Relaxed structures: amorphous SiO2/HfO2 with an oxide layer of 50% Al and 50% Th

Each slab has the added oxide between SiO2 below and HfO2 above. Learned potentials melted, quenched and relaxed it. DFT then relaxed only its middle, for up to 12 steps.

A slab (Al4Hf24O110Si24Th4), relaxed in r2SCAN:
166
Lattice="10.5 0 0 0 10.5 0 0 0 28" pbc="T T F"
O 6.674 5.241 5
O 9.338 4.465 5.14
O 5.724 2.921 5.244
O 8.583 6.984 5.229
O 5.652 0.36 5.373
O 0.932 2.723 5.516
O 3.814 4.537 5.455
O 0.122 8.522 5.472
O 7.84 9.416 5.468
Si 8.158 5.497 5.629
O 5.369 8.294 5.62
O 1.144 0.239 5.714
Si 5.435 4.437 5.699
O 3.397 1.702 5.807
O 3.029 6.829 5.836
Si 9.041 8.372 5.886
Si 5.002 1.686 5.99
Si 6.322 9.556 6.034
Si 0.051 3.935 6.094
Si 1.845 1.586 6.217
O 1.177 5.092 6.316
Si 1.333 9.261 6.318
Si 2.759 5.348 6.418
O 2.973 9.179 6.361
Si 4.019 7.942 6.452
O 5.596 4.886 7.261
O 8.157 5.403 7.257
O 5.412 1.902 7.535
O 9.838 3.473 7.489
O 8.956 8.503 7.508
O 6.14 9.698 7.652
O 1.737 1.59 7.837
O 4.577 7.365 7.888
O 0.969 8.95 7.875
O 3.217 5.222 8
Si 8.679 4.283 8.307
Si 4.744 5.787 8.314
Si 9.995 9.21 8.52
O 9.903 0.354 8.57
O 7.448 3.324 8.765
Si 6.123 2.384 8.892
Si 0.733 1.202 9.05
Si 5.687 10.118 9.149
O 4.081 10.352 9.161
O 9.374 5.055 9.506
O 6.504 0.961 9.614
O 4.963 3.139 9.66
O 0.256 2.483 9.917
O 5.029 5.721 9.912
O 9.692 8.74 10.009
O 1.641 0.355 10.08
O 1.187 6.418 10.242
O 5.965 9.015 10.324
Si 3.173 0.08 10.519
Si 10.316 5.692 10.64
Al 4.856 4.189 10.97
Th 3.148 7.051 11.162
O 3.137 9.185 11.322
O 3.865 1.239 11.387
Si 0.245 2.805 11.492
O 9.318 6.661 11.458
Si 9.338 8.278 11.518
O 0.209 4.453 11.645
Si 6.29 8.922 11.928
O 3.586 4.812 11.983
O 7.887 8.756 12.035
O 9.375 2.181 12.143
O 5.906 3.14 12.155
O 1.486 2.493 12.445
Al 5.127 1.425 12.509
O 5.462 7.662 12.576
O 10.438 8.726 12.579
O 5.91 10.3 12.773
O 8.022 4.763 12.913
O 2.173 6.931 13.11
Si 6.772 3.811 13.42
Si 9.181 2.27 13.749
Th 2.017 4.286 13.687
Al 0.705 7.69 13.728
O 10.386 6.124 14.02
O 7.578 2.521 14.123
Si 9.139 5.114 14.091
O 4.792 1.56 14.207
O 5.751 4.715 14.238
O 9.939 3.657 14.259
O 9.728 0.998 14.507
Th 5.313 6.842 14.783
O 4.084 8.89 15.003
Hf 5.367 10.417 15.053
O 3.248 5.601 15.186
O 0.77 8.795 15.15
O 6.801 8.833 15.155
O 8.193 5.47 15.328
O 2.118 2.889 15.428
Al 0.017 10.365 15.499
O 1.268 0.37 16.664
O 6.6 0.392 16.721
O 3.999 0.363 16.837
Th 2.603 8.829 16.796
O 9.246 10.33 16.835
O 6.634 6.901 16.889
Hf 7.725 8.782 16.931
O 4.158 7.081 17.015
Hf 2.585 2.096 17.14
O 9.231 3.489 17.083
O 4.09 3.589 17.106
O 6.766 3.625 17.073
Hf 2.951 5.338 17.132
O 9.112 7.265 17.114
Hf 7.801 1.951 17.347
Hf 8.018 5.335 17.302
O 1.486 6.747 17.445
O 1.597 4.021 17.781
Hf 10.495 0.096 18.547
Hf 5.191 0.191 18.543
O 6.444 8.947 18.467
Hf 10.461 3.455 18.629
Hf 5.37 3.641 18.608
Hf 5.394 7.122 18.6
Hf 10.428 7.321 18.592
O 1.16 8.996 18.603
O 1.149 1.775 18.698
O 6.477 1.841 18.845
O 6.567 5.397 18.87
O 9.1 1.762 18.981
O 3.927 1.86 19.027
O 3.973 5.424 19.011
O 9.465 5.388 18.952
O 3.972 8.953 18.97
O 9.157 8.952 19.085
O 5.092 0.132 20.693
O 10.344 0.14 20.697
O 5.086 3.635 20.688
O 10.337 3.649 20.694
O 5.094 7.13 20.696
O 10.345 7.154 20.705
O 2.563 0.138 20.89
O 7.813 0.139 20.893
O 2.557 3.638 20.881
O 7.809 3.644 20.888
O 2.564 7.141 20.893
O 7.815 7.143 20.9
Hf 3.673 1.889 21.17
Hf 8.923 1.893 21.174
Hf 3.677 5.387 21.171
Hf 8.928 5.393 21.184
Hf 3.679 8.889 21.176
Hf 8.931 8.893 21.188
Hf 1.09 0.142 22.282
Hf 6.339 0.136 22.281
Hf 1.089 3.642 22.277
Hf 6.335 3.637 22.276
Hf 1.095 7.143 22.288
Hf 6.34 7.136 22.284
O 5.038 1.888 22.647
O 10.289 1.901 22.648
O 5.042 5.381 22.65
O 2.233 1.892 22.7
O 7.48 1.89 22.699
O 2.239 5.388 22.699
O 7.485 5.386 22.709
O 10.296 5.397 22.658
O 2.238 8.893 22.705
O 5.043 8.885 22.654
O 7.485 8.89 22.711
O 10.295 8.901 22.668

A slab (Al4Hf24O110Si24Th4), relaxed in r2SCAN:
166
Lattice="10.5 0 0 0 10.5 0 0 0 29" pbc="T T F"
O 9.456 5.36 5.256
O 6.75 5.894 5.277
O 4.896 7.964 5.251
O 4.37 0.25 5.552
O 1.628 4.806 5.638
O 0.571 7.324 5.552
O 4.18 5.397 5.71
O 2.514 9.02 5.653
Si 5.356 6.507 5.871
O 6.089 2.103 6.018
O 3.513 2.834 5.997
Si 0.357 5.767 5.991
Si 4.083 9.208 5.976
O 0.042 10.028 6.006
Si 8.049 5.33 6.082
Si 1.043 8.726 6.212
Si 3.06 4.377 6.31
Si 4.574 1.642 6.37
O 7.927 3.803 6.591
O 8.487 1.21 6.788
Si 7.349 2.369 6.999
Si 9.803 0.37 7.21
O 8.207 6.273 7.403
O 5.62 6.753 7.453
O 0.142 5.611 7.612
O 4.476 9.098 7.557
O 1.114 8.47 7.805
O 0.369 1.413 7.914
O 2.906 4.525 7.934
O 4.504 1.344 7.975
O 9.441 9.755 8.339
Si 4.758 7.742 8.391
O 6.78 2.412 8.535
Si 9.351 6.058 8.517
O 3.315 7.041 8.557
Si 0.017 8.71 8.962
Si 5.606 1.462 9.109
Si 2.843 5.585 9.184
O 9.604 7.446 9.286
Si 0.14 1.802 9.533
O 6.569 0.237 9.584
O 0.582 3.328 9.697
O 9.055 1.528 9.8
O 9.249 5.048 9.769
O 5.572 7.906 9.757
O 1.428 5.667 10.023
O 0.976 9.075 10.204
O 3.912 5.113 10.329
O 4.852 2.042 10.403
Si 7.836 0.762 10.505
Si 0.189 4.676 10.463
O 0.917 1.144 10.773
O 3.395 8.106 11.084
Si 4.971 7.926 11.251
O 8.287 9.926 11.278
Si 1.968 8.77 11.463
O 7.197 1.812 11.594
Si 5.702 2.41 11.731
Si 4.571 5.107 11.804
O 5.767 4.012 11.85
O 5.776 9.113 12.022
O 10.424 4.544 12.073
O 5.285 6.557 12.064
O 2.465 10.177 12.155
Si 1.266 0.806 12.336
Si 7.41 9.194 12.417
O 1.143 7.85 12.46
O 8.104 7.771 12.627
O 0.043 0.006 13.047
O 4.938 1.789 13.011
O 3.629 4.866 13.098
O 1.896 2.041 13.171
Si 9.847 4.929 13.547
O 8.175 4.944 13.757
Hf 10.393 8.63 13.797
O 7.231 10.028 13.777
O 10.022 6.476 13.948
Al 8.138 6.789 14.094
O 4.093 8.261 14.22
Th 5.057 10.197 14.293
Th 3.482 2.863 14.489
O 10.322 3.993 14.779
Th 4.328 6.318 15.09
O 6.603 6.958 15.09
O 1.158 8.859 15.143
O 5.335 4.312 15.154
O 8.793 8.203 15.158
O 5.81 1.676 15.612
Th 7.387 3.499 15.603
O 2.452 4.53 15.556
O 2.959 0.694 15.709
Al 7.282 8.371 16.019
O 8.904 2.003 16.105
Al 0.876 4.102 16.142
Al 2.181 9.642 16.218
O 6.028 9.57 16.279
O 3.145 8.232 16.897
O 0.977 2.687 17.286
O 8.189 5.029 17.355
Hf 5.972 0.93 17.476
O 0.622 5.261 17.513
O 0.978 10.482 17.505
O 3.938 5.631 17.566
O 7.821 7.834 17.596
Hf 9.634 1.248 17.716
O 0.531 7.801 17.723
O 4.136 0.054 17.847
O 7.897 0.107 17.776
O 4.311 2.617 17.849
O 6.957 2.702 17.936
Hf 9.384 6.688 18.036
Hf 2.284 6.759 17.979
Hf 2.634 1.434 18.053
O 9.501 2.804 19.045
Hf 4.112 4.249 19.027
Hf 7.753 4.07 19.089
Hf 0.696 3.943 19.192
Hf 7.584 9.149 19.211
Hf 0.649 9.232 19.245
O 5.856 8.094 19.29
Hf 4.249 9.155 19.256
O 2.386 2.892 19.45
O 2.482 8.066 19.478
O 5.981 0.14 19.614
O 9.66 0.13 19.594
O 5.952 4.907 19.58
O 2.343 5.391 19.606
O 9.474 5.354 19.632
O 9.368 8.057 19.562
O 2.362 0.157 19.669
O 0.696 4.194 21.294
O 4.203 4.195 21.296
O 7.696 4.191 21.298
O 0.696 9.444 21.294
O 4.206 9.444 21.296
O 7.696 9.442 21.299
O 0.695 1.467 21.487
O 4.198 1.469 21.489
O 7.695 1.467 21.495
O 0.697 6.718 21.486
O 4.2 6.719 21.49
O 7.698 6.717 21.492
Hf 2.447 0.355 21.778
Hf 5.946 0.351 21.783
Hf 9.445 0.352 21.781
Hf 2.448 5.604 21.778
Hf 5.949 5.602 21.782
Hf 9.447 5.603 21.78
Hf 0.697 2.938 22.876
Hf 4.198 2.938 22.878
Hf 7.696 2.938 22.881
Hf 0.699 8.188 22.877
Hf 4.201 8.188 22.879
Hf 7.699 8.187 22.881
O 2.446 4.231 23.248
O 2.449 9.481 23.247
O 2.445 1.79 23.302
O 5.944 1.788 23.309
O 9.448 1.79 23.306
O 5.947 4.228 23.255
O 9.445 4.23 23.252
O 2.448 7.041 23.303
O 5.949 7.037 23.308
O 9.45 7.04 23.304
O 5.948 9.478 23.257
O 9.447 9.48 23.253

A slab (Al4Hf24O110Si24Th4), relaxed in r2SCAN:
166
Lattice="10.5 0 0 0 10.5 0 0 0 29" pbc="T T F"
O 3.771 7.743 5.184
O 9.585 5.311 5.287
O 9.465 2.635 5.41
O 9.933 0.17 5.462
O 1.26 6.575 5.461
O 5.697 9.625 5.465
O 1.648 9.165 5.562
O 7.476 1.032 5.825
O 9.752 8.157 5.84
Si 2.315 7.725 5.88
Si 10.224 6.617 6.026
O 6.062 6.858 5.955
Si 5.131 8.196 5.971
Si 9.016 1.282 6.178
O 4.958 1.707 6.161
Si 9.757 3.975 6.216
Si 0.182 9.459 6.178
Si 6.038 0.501 6.287
O 5.662 4.224 6.529
O 0.708 3.971 6.933
Si 4.71 3.021 7.099
O 3.136 3.356 7.127
Si 5.891 5.716 7.129
O 8.655 4.036 7.404
O 2.402 7.455 7.49
O 4.741 8.423 7.542
O 9.818 6.382 7.597
O 6.136 0.165 7.847
O 9.345 1.273 7.799
O 0.458 9.829 7.754
Si 1.774 3.389 7.998
O 4.539 5.926 8.021
O 7.151 5.95 8.118
Si 8.667 5.42 8.238
Si 3.788 7.325 8.297
O 1.317 1.88 8.429
Si 0.189 0.711 8.588
O 5.104 2.772 8.643
O 1.603 4.392 9.273
Si 6.542 10.454 9.388
O 9.419 5.134 9.689
O 8.049 0.301 9.771
O 3.546 7.326 9.883
O 3.211 0.99 10.043
Si 4.498 2.03 10.03
O 5.987 9.049 9.97
O 0.455 0.442 10.163
Si 0.493 5.17 10.222
O 5.795 1.097 10.364
O 1.019 6.707 10.393
Si 1.956 0.263 10.866
Si 2.298 7.56 10.908
O 2.092 9.142 10.947
O 4.311 3.208 11.092
O 0.57 4.424 11.649
Si 6.099 8.624 11.562
Th 8.008 1.453 11.722
O 6.077 7.009 11.651
O 7.581 9.248 11.944
Th 5.251 5.025 12.007
O 7.177 3.745 12.118
O 2.817 6.907 12.324
O 1.927 0.842 12.352
O 5 9.329 12.503
O 9.856 2.576 12.689
O 9.591 7.731 12.794
O 9.681 10.442 12.79
Si 8.78 9.086 13.051
O 6.531 1.234 13.198
Si 0.035 4.071 13.172
O 9.176 4.987 13.614
O 0.971 5.641 13.748
Hf 0.557 1.216 13.813
Al 7.601 4.134 13.812
Si 2.497 6.228 13.796
O 3.618 5.058 13.891
Al 9.947 6.581 14.016
O 6.057 4.914 14.114
Th 4.793 0.317 14.187
O 0.612 3.244 14.541
O 8.066 9.22 14.475
O 2.342 1.212 14.957
O 2.619 7.223 15.03
O 7.953 3.145 15.21
O 9.69 0.928 15.319
O 4.761 2.668 15.337
Al 4.693 4.504 15.32
O 9.97 7.327 15.505
O 4.102 9.289 15.564
Al 8.208 10.415 15.713
O 6.579 0.618 15.869
Si 2.993 8.333 16.216
Hf 9.82 2.857 16.352
Hf 2.829 2.297 16.52
Hf 6.521 2.473 16.526
O 3.233 4.389 16.517
O 5.982 4.683 16.627
O 1.617 9.057 16.652
O 9.965 4.686 16.896
Hf 10.22 8.402 17.055
O 8.656 9.693 17.212
O 0.987 2.202 17.44
O 3.625 7.471 17.473
O 4.029 1.216 17.614
O 8.331 2.199 17.592
O 8.632 7.275 18.018
O 0.955 6.78 18.094
Hf 2.716 5.58 18.153
Si 6.038 4.669 18.272
O 5.958 3.031 18.469
Hf 9.555 5.587 18.641
O 4.787 5.553 18.781
O 7.543 4.802 18.917
O 5.665 9.369 18.914
O 1.958 4.111 19.096
O 10.347 9.204 19.083
Hf 4.462 0.49 19.414
Hf 4.634 7.713 19.483
Th 7.975 8.832 19.461
Hf 0.965 2.479 19.607
Hf 8.034 2.647 19.594
O 9.786 3.797 19.604
Hf 1.339 8.162 19.735
O 3.151 9.276 19.654
O 2.837 6.672 20.027
O 6.458 1.161 20.086
O 2.722 1.429 20.069
O 9.687 1.393 20.063
O 6.455 7.166 20.087
O 10.036 6.791 20.199
O 1.101 2.716 21.73
O 4.607 2.715 21.724
O 8.105 2.716 21.727
O 1.106 7.967 21.74
O 4.608 7.968 21.74
O 8.109 7.97 21.741
O 1.105 0.189 21.927
O 4.606 0.188 21.927
O 8.106 0.189 21.934
O 1.107 5.441 21.928
O 4.607 5.441 21.923
O 8.106 5.443 21.928
Hf 2.856 1.305 22.21
Hf 6.356 1.304 22.212
Hf 9.855 1.306 22.216
Hf 2.857 6.558 22.221
Hf 6.356 6.559 22.22
Hf 9.857 6.559 22.222
Hf 1.105 3.969 23.314
Hf 4.606 3.968 23.308
Hf 8.104 3.968 23.312
Hf 1.106 9.223 23.323
Hf 4.605 9.222 23.323
Hf 8.106 9.22 23.327
O 2.857 2.676 23.679
O 6.354 2.674 23.681
O 9.852 2.676 23.687
O 2.857 5.117 23.742
O 6.354 5.115 23.741
O 9.855 5.116 23.742
O 2.856 7.929 23.694
O 6.357 7.926 23.696
O 9.859 7.928 23.697
O 2.856 10.372 23.744
O 6.352 10.369 23.748
O 9.857 10.371 23.748

A slab (Al4Hf24O110Si24Th4), relaxed in r2SCAN:
166
Lattice="10.5 0 0 0 10.5 0 0 0 29" pbc="T T F"
O 0.125 0.099 5.116
O 0.422 7.996 5.173
O 2.744 9.601 5.322
O 8.546 9.056 5.419
O 8.246 1.367 5.54
Si 1.164 9.407 5.581
O 7.656 3.997 5.724
O 8.871 6.288 5.683
Si 9.131 0.048 5.822
Si 9.46 7.758 5.903
O 4.395 0.877 6.272
O 6.388 6.367 6.259
O 4.925 8.612 6.337
Si 7.792 2.586 6.53
Si 7.702 5.45 6.459
Si 3.871 9.848 6.507
O 3.899 6.18 6.98
Si 5.206 7.167 7.02
O 3.931 3.467 7.084
O 6.352 2.299 7.183
O 1.158 9.436 7.193
Si 4.771 2.083 7.315
O 9.624 7.905 7.539
O 9.299 10.493 7.452
O 8.867 2.793 7.741
Si 3.706 4.853 7.915
Si 10.282 9.322 7.999
O 7.91 5.144 8.064
O 3.472 9.816 8.095
O 2.251 5.004 8.614
O 5.641 7.363 8.585
O 4.45 1.598 8.829
Si 8.786 3.986 8.852
O 4.904 4.896 9.028
Si 3.42 0.412 9.242
O 1.878 0.922 9.218
O 10.24 4.645 9.236
O 10.066 9.406 9.598
Si 1.247 4.597 9.81
Si 5.352 6.298 9.772
O 8.124 3.522 10.245
O 10.096 1.363 10.444
O 1.521 3.147 10.431
Si 1.21 1.574 10.537
O 6.736 6.19 10.597
Si 9.344 10.433 10.624
O 4.123 6.702 10.698
O 3.814 10.381 10.695
O 7.711 0.075 10.788
O 1.501 5.423 11.272
O 9.031 6.865 11.731
O 1.956 1.025 11.838
Si 8.287 3.412 11.863
Al 3.297 5.921 11.967
Si 7.5 6.249 11.999
O 9.827 9.896 12.057
Si 3.539 0.474 12.22
Si 6.926 0.578 12.175
O 7.49 2.096 12.386
O 9.814 3.474 12.398
O 5.364 0.398 12.453
O 3.872 4.362 12.476
O 1.036 8.011 12.489
O 7.61 4.722 12.561
Al 0.681 4.503 12.673
Si 10.159 7.24 12.832
O 6.773 7.127 13.124
O 3.224 6.999 13.32
O 3.114 9.73 13.271
O 3.661 1.808 13.375
O 7.605 10.149 13.414
Si 2.308 8.291 13.543
Si 9.236 9.924 13.531
Si 3.334 3.43 13.67
O 10.48 5.865 13.663
O 1.736 3.739 13.805
O 9.403 8.278 13.93
O 9.986 0.467 14.446
O 1.7 8.367 15.045
O 4.139 3.646 15.08
Th 6.922 8.057 15.085
Th 4.053 0.619 15.472
O 4.713 8.851 15.548
Th 9.549 4.218 15.694
O 8.135 2.451 15.913
O 8.284 6.176 15.86
O 8.448 9.4 16.003
O 2.427 1.721 16.087
Th 10.336 7.815 16.275
Hf 9.461 0.752 16.367
Al 4.249 4.499 16.577
O 0.099 2.456 16.72
O 0.483 5.564 16.745
O 3.416 6.046 16.705
Al 4.229 7.588 16.69
O 5.665 1.357 16.751
O 5.947 7.141 17.012
O 0.374 9.942 17.129
O 5.824 4.317 17.455
Hf 6.979 2.463 17.632
Hf 1.83 2.265 17.904
O 3.264 3.893 17.99
O 8.424 4.248 18.009
O 8.357 0.964 18.121
Hf 7.251 6.001 18.125
O 8.718 7.438 18.105
O 3.53 8.267 18.139
O 3.261 0.572 18.193
O 1.014 7.653 18.285
Hf 1.747 5.658 18.444
Hf 1.786 9.58 18.691
O 0.842 3.84 18.85
O 0.819 1.037 19.108
O 5.746 2.4 19.418
O 5.673 6.079 19.502
O 5.634 9.541 19.631
Hf 4.498 4.119 19.69
Hf 9.471 0.512 19.804
Hf 4.541 0.72 19.753
Hf 9.585 4.254 19.771
Hf 9.758 7.678 19.799
Hf 4.637 7.885 19.785
O 0.338 5.937 19.937
O 3.147 5.792 20.035
O 0.364 9.353 20.067
O 3.278 2.487 20.216
O 8.296 5.877 20.152
O 8.728 2.442 20.259
O 8.406 9.356 20.27
O 3.131 9.453 20.296
O 4.317 0.67 21.862
O 9.569 0.671 21.874
O 4.317 4.177 21.867
O 9.568 4.174 21.875
O 4.316 7.67 21.864
O 9.569 7.668 21.874
O 1.79 0.67 22.06
O 7.041 0.671 22.064
O 1.787 4.174 22.054
O 7.042 4.172 22.064
O 1.787 7.667 22.06
O 7.041 7.671 22.066
Hf 2.906 2.423 22.342
Hf 2.907 5.921 22.346
Hf 2.905 9.419 22.344
Hf 8.159 2.421 22.354
Hf 8.159 5.923 22.358
Hf 8.157 9.421 22.356
Hf 5.567 0.67 23.448
Hf 0.324 0.669 23.455
Hf 0.325 4.17 23.455
Hf 5.571 4.171 23.451
Hf 0.322 7.668 23.458
Hf 5.566 7.671 23.452
O 4.274 2.422 23.816
O 9.529 2.421 23.829
O 4.273 5.93 23.825
O 9.526 5.927 23.834
O 4.274 9.422 23.817
O 9.53 9.422 23.827
O 1.472 2.423 23.871
O 6.715 2.421 23.875
O 1.471 5.916 23.878
O 6.715 5.919 23.88
O 1.472 9.418 23.877
O 6.716 9.421 23.88

A slab (Al4Hf24O110Si24Th4), relaxed in r2SCAN:
166
Lattice="10.5 0 0 0 10.5 0 0 0 29" pbc="T T F"
O 7.008 1.477 5.275
O 7.602 4.289 5.308
O 7.91 9.407 5.361
O 3.692 1.853 5.476
O 8.846 6.849 5.534
O 3.615 4.779 5.576
O 2.352 7.379 5.651
O 5.194 10.15 5.679
O 0.074 8.82 5.884
Si 6.789 10.482 5.92
Si 7.038 2.917 6.045
O 2.514 9.981 5.978
Si 9.007 8.393 6.087
Si 3.836 0.393 6.229
Si 3.943 3.288 6.23
Si 7.943 5.652 6.181
Si 2.973 6.073 6.399
Si 1.629 8.667 6.372
O 6.534 6.389 6.493
O 5.534 3.272 6.586
O 1.665 5.462 7.15
O 8.116 2.613 7.211
O 4.109 6.675 7.404
O 2.869 3.189 7.46
O 8.678 5.124 7.545
O 6.96 10.434 7.541
O 8.649 8.45 7.685
O 3.984 0.674 7.835
O 0.127 3.354 7.763
Si 5.672 6.67 7.824
Si 1.584 4.051 7.928
O 1.655 8.47 7.998
Si 9.042 3.619 8.059
O 6.181 8.06 8.52
Si 7.398 9.168 8.461
O 5.913 5.393 8.792
Si 3.786 0.442 9.426
O 1.63 4.314 9.541
Si 1.556 9.019 9.506
O 2.25 10.479 9.596
O 8.777 3.583 9.656
O 7.826 9.521 9.927
O 4.041 1.871 10.093
O 0.123 8.963 10.245
O 4.789 9.921 10.261
Si 5.539 5.567 10.369
O 2.421 8.01 10.366
O 6.547 2.526 10.548
O 4.52 6.791 10.537
O 4.656 4.29 10.741
O 8.868 1.288 10.825
Si 8.123 2.735 10.857
Si 5.009 2.761 10.984
Si 1.57 4.337 11.144
Si 8.251 10.356 11.211
O 6.74 5.854 11.414
Si 3.188 7.086 11.371
O 2.408 5.683 11.635
O 2.29 3.105 11.842
Si 5.439 9.72 11.753
O 6.796 0.173 11.91
O 0.192 4.665 11.941
Si 0.107 8.887 11.913
O 5.929 8.245 12.105
O 9.134 9.513 12.223
O 8.226 3.298 12.379
O 1.225 9.92 12.447
O 4.822 2.523 12.593
O 0.3 7.466 12.643
Si 6.526 6.854 12.719
O 3.175 7.671 12.881
O 4.552 10.35 12.929
Al 9.678 3.931 13.166
Al 3.229 2.985 13.28
O 7.918 7.193 13.429
O 0.143 2.632 13.72
O 5.568 6.152 13.819
Th 1.62 6.147 13.918
Th 6.511 1.526 14.025
Th 2.644 9.861 14.06
O 3.355 4.474 14.168
O 2.513 1.791 14.396
O 9.56 4.979 14.65
O 7.806 10.29 14.606
Si 0.96 2.058 14.947
O 1.548 8.001 15.092
O 0.415 0.573 15.359
O 5.601 3.221 15.36
Hf 4.928 5.131 15.418
O 8.27 2.431 15.484
Th 8.36 7.365 15.51
O 5.333 0.767 15.677
Al 8.536 4.143 15.914
O 3.843 9.139 15.9
Hf 8.932 0.417 16.036
O 7.207 5.343 16.01
O 3.349 6.265 15.967
O 0.883 3.035 16.232
Al 2.782 7.831 16.394
O 6.686 8.235 16.395
O 9.524 9.092 16.805
Hf 5.487 9.669 17.048
Hf 5.525 2.314 17.237
O 7.146 0.594 17.349
O 4.512 4.091 17.565
O 9.172 4.136 17.624
O 1.814 8.38 17.731
O 4.428 0.827 17.991
O 9.548 1.021 17.966
Hf 0.292 2.728 18.127
O 1.52 1.004 18.222
O 4.661 8.009 18.167
Hf 0.4 9.803 18.361
O 6.863 2.679 18.85
O 1.721 3.502 19.102
O 2.19 6.143 19.236
O 6.818 9.452 19.215
Hf 7.989 0.589 19.293
Hf 8.036 4.164 19.323
Hf 3.372 4.527 19.291
O 7.42 6.094 19.255
Hf 2.929 7.955 19.437
Hf 3.111 0.817 19.504
Hf 6.168 7.592 19.547
O 9.491 9.819 19.844
O 9.461 2.793 19.889
O 1.719 9.598 19.873
O 4.106 2.625 19.961
O 4.614 6.271 19.998
O 4.237 9.659 20.024
O 3.021 0.933 21.559
O 8.27 0.916 21.558
O 3.021 4.427 21.552
O 8.271 4.417 21.553
O 3.02 7.936 21.556
O 8.27 7.92 21.556
O 5.55 4.424 21.748
O 0.3 0.927 21.754
O 5.55 0.924 21.752
O 0.3 4.424 21.754
O 0.298 7.929 21.756
O 5.55 7.928 21.75
Hf 4.434 2.675 22.037
Hf 9.686 2.674 22.04
Hf 4.438 6.176 22.034
Hf 9.688 6.173 22.039
Hf 4.433 9.677 22.041
Hf 9.684 9.676 22.043
Hf 1.77 0.929 23.146
Hf 7.019 0.919 23.143
Hf 1.775 4.427 23.141
Hf 7.023 4.419 23.138
Hf 1.772 7.93 23.143
Hf 7.021 7.92 23.141
O 3.068 2.682 23.514
O 8.315 2.668 23.511
O 3.071 6.179 23.506
O 8.32 6.164 23.511
O 3.066 9.681 23.516
O 8.315 9.665 23.517
O 0.625 2.679 23.57
O 5.874 2.673 23.565
O 0.63 6.179 23.565
O 5.877 6.173 23.562
O 0.623 9.681 23.572
O 5.873 9.672 23.569
